Relaxed structures: P63mc AlN(10-10) on P2/c ScTaO4(110)

5 cells of AlN(10-10) on 2 of ScTaO4(110), with [0001] along [001]; the film is strained by +2.8% and −4.2% in the plane and +0.6% along its normal. The learned potential PET-MAD placed the film on the substrate, for up to three pairs of terminations. DFT then relaxed up to 6 Å on each side of the interface, with the rest of the substrate held and the rest of the film rigid, and the same atoms of each slab alone.

The interface (70 Al, 70 N, 80 O, 20 Sc and 20 Ta atoms), relaxed in r2SCAN+rVV10:
260
Lattice="5.1084 0 0 -0.2442 14.8684 0 0 0 50.4" pbc="T T F"
O 1.364 0.898 7.099
O 1.242 8.332 7.099
O 1.822 4.347 7.162
O 1.7 11.781 7.162
Sc 1.596 6.354 7.732
Sc 1.474 13.788 7.732
Ta 1.345 2.64 7.842
Ta 1.222 10.075 7.842
O 4.725 3.022 8.255
O 4.603 10.456 8.255
O 3.352 6.916 8.353
O 3.229 14.351 8.353
O 2.232 2.359 9.477
O 0.611 6.033 9.49
O 2.11 9.793 9.477
O 0.489 13.467 9.49
Sc 4.025 3.192 10.126
Ta 4.027 6.923 10.079
Sc 3.903 10.627 10.126
Ta 3.905 14.357 10.079
O 4.88 1.213 10.326
O 4.758 8.648 10.326
O 3.115 5.03 10.361
O 2.993 12.464 10.361
O 2.382 7.325 11.131
O 2.26 14.759 11.131
O 0.668 3.717 11.178
O 0.546 11.152 11.178
Sc 1.496 1.682 11.392
Ta 1.472 5.409 11.393
Sc 1.373 9.116 11.392
Ta 1.349 12.844 11.393
O 4.951 6.382 11.923
O 4.829 13.817 11.923
O 3.219 2.675 12.046
O 3.097 10.109 12.046
O 2.223 5.328 13.12
O 2.101 12.762 13.12
O 0.537 1.627 13.22
O 0.415 9.061 13.22
Ta 4.014 2.616 13.756
Sc 3.953 6.332 13.757
Ta 3.892 10.05 13.756
Sc 3.831 13.766 13.757
O 3.092 0.713 13.994
O 4.777 4.335 13.961
O 2.97 8.148 13.994
O 4.655 11.769 13.961
O 2.383 2.98 14.819
O 2.261 10.414 14.819
O 0.575 6.793 14.852
O 0.453 14.227 14.852
Ta 1.46 1.078 15.057
Sc 1.399 4.796 15.056
Ta 1.338 8.512 15.057
Sc 1.277 12.23 15.056
O 4.937 2.066 15.593
O 4.815 9.5 15.593
O 3.13 5.8 15.693
O 3.007 13.234 15.693
O 2.223 0.995 16.786
O 2.101 8.429 16.786
O 0.415 4.729 16.886
O 0.293 12.163 16.886
Sc 3.953 1.999 17.423
Ta 3.892 5.717 17.422
Sc 3.831 9.433 17.423
Ta 3.77 13.151 17.422
O 4.777 0.002 17.626
O 4.655 7.436 17.626
O 2.97 3.815 17.659
O 2.847 11.249 17.659
O 0.575 2.46 18.518
O 2.261 6.082 18.485
O 0.453 9.895 18.518
O 2.139 13.516 18.485
Sc 1.399 0.463 18.722
Ta 1.338 4.179 18.723
Sc 1.277 7.897 18.722
Ta 1.216 11.614 18.723
O 4.815 5.168 19.258
O 4.693 12.602 19.258
O 3.129 1.467 19.358
O 3.007 8.901 19.358
O 2.064 4.07 20.462
O 1.939 11.526 20.473
O 0.414 0.446 20.604
O 0.368 7.88 20.576
Sc 3.739 5.152 21.014
Ta 3.837 8.834 21.04
Sc 3.624 12.621 21.008
Ta 3.875 1.452 21.077
O 2.777 6.999 21.2
O 4.614 3.147 21.271
O 4.52 10.575 21.297
O 2.582 14.437 21.271
O 0.369 5.553 22.033
O 0.203 13.021 22.197
O 2.299 1.83 22.291
O 2.259 9.21 22.276
Ta 1.253 7.153 22.445
Ta 1.011 14.715 22.435
Sc 1.204 3.692 22.622
Sc 1.142 11.018 22.571
O 4.667 8.069 22.849
O 4.664 0.742 22.881
O 2.702 12.48 22.935
O 2.807 5.196 23.001
O 4.667 3.228 23.843
O 4.653 10.437 23.898
Sc 3.416 1.654 24.242
Sc 3.36 8.888 24.187
O 1.744 0.224 24.3
O 1.816 7.558 24.276
Ta 3.725 11.96 24.417
O 2.04 3.291 24.517
Ta 3.817 4.762 24.601
O 2.026 10.547 24.565
O 0.419 5.552 24.67
O 0.296 12.708 24.79
Al 1.446 6.425 25.947
N 3.383 6.236 26.128
Al 1.691 0.412 26.155
N 3.579 0.559 26.171
Al 1.509 9.498 26.18
Al 1.27 12.365 26.245
Al 1.702 3.469 26.283
N 3.357 9.288 26.303
N 3.175 12.337 26.303
N 3.62 3.526 26.35
N 0.823 7.901 26.983
N 1.033 1.931 27.079
Al 4.025 7.784 27.071
Al 3.938 13.917 27.083
Al 4.245 1.981 27.152
N 0.979 4.952 27.186
Al 3.938 10.785 27.207
N 0.717 10.866 27.168
N 0.737 13.884 27.161
Al 4.204 4.958 27.314
Al 1.487 7.884 28.827
Al 1.645 1.949 28.899
N 3.556 1.953 28.913
Al 1.599 4.944 28.939
N 3.411 7.854 28.876
Al 1.417 10.869 28.938
Al 1.405 13.858 28.922
N 3.317 13.851 28.886
N 3.494 4.926 29.005
N 3.323 10.857 28.951
Al 4.193 0.464 29.839
N 0.967 3.427 29.845
N 0.896 6.424 29.845
N 0.825 9.353 29.832
Al 4.015 9.355 29.831
Al 3.97 12.369 29.835
N 0.999 0.471 29.851
Al 4.167 3.43 29.869
Al 4.1 6.43 29.872
N 0.776 12.361 29.854
Al 1.632 0.465 31.627
N 3.542 0.458 31.615
Al 1.583 3.438 31.627
N 3.494 3.431 31.615
Al 1.534 6.412 31.627
N 3.445 6.405 31.615
Al 1.485 9.386 31.627
N 3.396 9.379 31.615
Al 1.436 12.359 31.627
N 3.347 12.352 31.615
Al 4.162 1.951 32.546
Al 4.113 4.925 32.546
Al 4.064 7.898 32.546
Al 4.015 10.872 32.546
Al 3.966 13.846 32.546
N 0.965 1.945 32.558
N 0.917 4.919 32.558
N 0.868 7.892 32.558
N 0.819 10.866 32.558
N 0.77 13.84 32.558
N 3.518 1.944 34.318
Al 1.607 1.952 34.33
Al 1.558 4.925 34.33
N 3.469 4.918 34.318
Al 1.509 7.899 34.33
N 3.42 7.892 34.318
Al 1.461 10.873 34.33
N 3.372 10.866 34.318
Al 1.412 13.846 34.33
N 3.323 13.839 34.318
Al 4.186 0.464 35.249
Al 4.138 3.438 35.249
Al 4.089 6.411 35.249
Al 4.04 9.385 35.249
Al 3.991 12.359 35.249
N 0.99 0.458 35.261
N 0.941 3.432 35.261
N 0.892 6.405 35.261
N 0.843 9.379 35.261
N 0.794 12.353 35.261
Al 1.632 0.465 37.033
N 3.542 0.458 37.021
Al 1.583 3.438 37.033
N 3.494 3.431 37.021
Al 1.534 6.412 37.033
N 3.445 6.405 37.021
Al 1.485 9.386 37.033
N 3.396 9.379 37.021
Al 1.436 12.359 37.033
N 3.347 12.352 37.021
N 0.965 1.945 37.964
Al 4.162 1.951 37.952
N 0.917 4.919 37.964
Al 4.113 4.925 37.952
N 0.868 7.892 37.964
Al 4.064 7.898 37.952
N 0.819 10.866 37.964
Al 4.015 10.872 37.952
N 0.77 13.84 37.964
Al 3.966 13.846 37.952
N 3.512 1.945 39.727
Al 1.596 1.952 39.742
Al 1.547 4.926 39.742
N 3.463 4.919 39.727
Al 1.499 7.9 39.742
N 3.414 7.893 39.727
Al 1.45 10.873 39.742
N 3.365 10.866 39.727
Al 1.401 13.847 39.742
N 3.317 13.84 39.727
Al 4.203 0.466 40.613
Al 4.154 3.439 40.613
Al 4.105 6.413 40.613
Al 4.056 9.386 40.613
Al 4.008 12.36 40.613
N 0.989 0.459 40.659
N 0.94 3.432 40.659
N 0.891 6.406 40.659
N 0.842 9.38 40.659
N 0.793 12.354 40.659
N 3.511 0.456 42.445
N 3.463 3.43 42.445
N 3.414 6.404 42.445
N 3.365 9.377 42.445
N 3.316 12.351 42.445
Al 1.598 0.466 42.518
Al 1.55 3.439 42.518
Al 1.501 6.413 42.518
Al 1.452 9.387 42.518
Al 1.403 12.361 42.518
Al 4.298 1.953 43.109
Al 4.249 4.926 43.109
Al 4.2 7.9 43.109
Al 4.151 10.874 43.109
Al 4.102 13.848 43.109
N 0.93 1.945 43.317
N 0.882 4.919 43.317
N 0.833 7.892 43.317
N 0.784 10.866 43.317
N 0.735 13.84 43.317

The strained slab of P63mc AlN(10-10) alone (70 Al and 70 N atoms), relaxed in r2SCAN+rVV10:
140
Lattice="5.1084 0 0 -0.2442 14.8684 0 0 0 30.24" pbc="T T F"
N 3.512 0.483 6.574
N 3.463 3.457 6.574
N 3.414 6.43 6.574
N 3.366 9.404 6.574
N 3.317 12.377 6.574
Al 1.773 0.492 6.792
Al 1.724 3.465 6.792
Al 1.675 6.439 6.792
Al 1.626 9.413 6.792
Al 1.577 12.386 6.792
Al 4.129 1.978 7.377
Al 4.08 4.952 7.377
Al 4.032 7.925 7.376
Al 3.983 10.899 7.377
Al 3.934 13.873 7.377
N 0.935 1.968 7.461
N 0.886 4.942 7.461
N 0.837 7.915 7.461
N 0.788 10.889 7.461
N 0.739 13.863 7.461
N 3.519 1.971 9.238
N 3.47 4.945 9.238
N 3.421 7.919 9.238
N 3.372 10.892 9.238
N 3.323 13.866 9.238
Al 1.621 1.978 9.285
Al 1.573 4.951 9.285
Al 1.524 7.925 9.285
Al 1.475 10.899 9.285
Al 1.426 13.873 9.285
N 0.985 0.484 10.182
Al 4.174 0.491 10.157
N 0.936 3.458 10.182
Al 4.125 3.465 10.157
N 0.887 6.431 10.182
Al 4.076 6.439 10.157
N 0.838 9.405 10.182
Al 4.027 9.412 10.157
N 0.789 12.379 10.182
Al 3.978 12.386 10.157
N 3.544 0.484 11.945
N 3.496 3.458 11.945
N 3.447 6.432 11.945
N 3.398 9.406 11.945
N 3.349 12.379 11.945
Al 1.633 0.492 11.957
Al 1.584 3.465 11.957
Al 1.536 6.439 11.957
Al 1.487 9.413 11.957
Al 1.438 12.386 11.957
N 0.967 1.972 12.888
Al 4.164 1.978 12.876
N 0.918 4.946 12.888
Al 4.115 4.952 12.876
N 0.87 7.919 12.888
Al 4.066 7.925 12.876
N 0.821 10.893 12.888
Al 4.017 10.899 12.876
N 0.772 13.867 12.888
Al 3.968 13.873 12.876
N 3.52 1.971 14.648
N 3.471 4.945 14.648
N 3.422 7.919 14.648
N 3.373 10.892 14.648
N 3.325 13.866 14.648
Al 1.609 1.978 14.66
Al 1.56 4.952 14.66
Al 1.511 7.926 14.66
Al 1.462 10.899 14.66
Al 1.414 13.873 14.66
N 0.992 0.485 15.591
Al 4.188 0.491 15.579
N 0.943 3.459 15.591
Al 4.139 3.465 15.579
N 0.894 6.432 15.591
Al 4.09 6.438 15.579
N 0.845 9.406 15.591
Al 4.042 9.412 15.579
N 0.796 12.38 15.591
Al 3.993 12.386 15.579
Al 1.633 0.492 17.363
N 3.544 0.484 17.351
Al 1.584 3.465 17.363
N 3.496 3.458 17.351
Al 1.536 6.439 17.363
N 3.447 6.432 17.351
Al 1.487 9.413 17.363
N 3.398 9.406 17.351
Al 1.438 12.386 17.363
N 3.349 12.379 17.351
N 0.967 1.972 18.294
Al 4.164 1.978 18.282
N 0.918 4.946 18.294
Al 4.115 4.952 18.282
N 0.87 7.919 18.294
Al 4.066 7.925 18.282
N 0.821 10.893 18.294
Al 4.017 10.899 18.282
N 0.772 13.867 18.294
Al 3.968 13.873 18.282
Al 1.598 1.979 20.072
N 3.514 1.972 20.056
N 3.465 4.946 20.056
Al 1.549 4.953 20.072
Al 1.5 7.927 20.072
N 3.416 7.919 20.056
Al 1.452 10.9 20.072
N 3.367 10.893 20.056
Al 1.403 13.874 20.072
N 3.318 13.867 20.056
Al 4.205 0.492 20.943
Al 4.156 3.466 20.943
Al 4.107 6.44 20.943
Al 4.058 9.413 20.943
Al 4.01 12.387 20.943
N 0.991 0.486 20.989
N 0.942 3.459 20.989
N 0.893 6.433 20.989
N 0.844 9.407 20.989
N 0.795 12.38 20.989
Al 1.6 0.493 22.847
N 3.513 0.483 22.775
Al 1.551 3.466 22.847
N 3.465 3.457 22.775
Al 1.502 6.44 22.847
N 3.416 6.431 22.775
Al 1.454 9.414 22.847
N 3.367 9.404 22.775
Al 1.405 12.387 22.847
N 3.318 12.378 22.775
Al 4.299 1.98 23.439
Al 4.25 4.953 23.439
Al 4.202 7.927 23.439
Al 4.153 10.901 23.439
Al 4.104 13.874 23.439
N 0.932 1.972 23.647
N 0.883 4.946 23.647
N 0.834 7.919 23.647
N 0.786 10.893 23.647
N 0.737 13.867 23.647
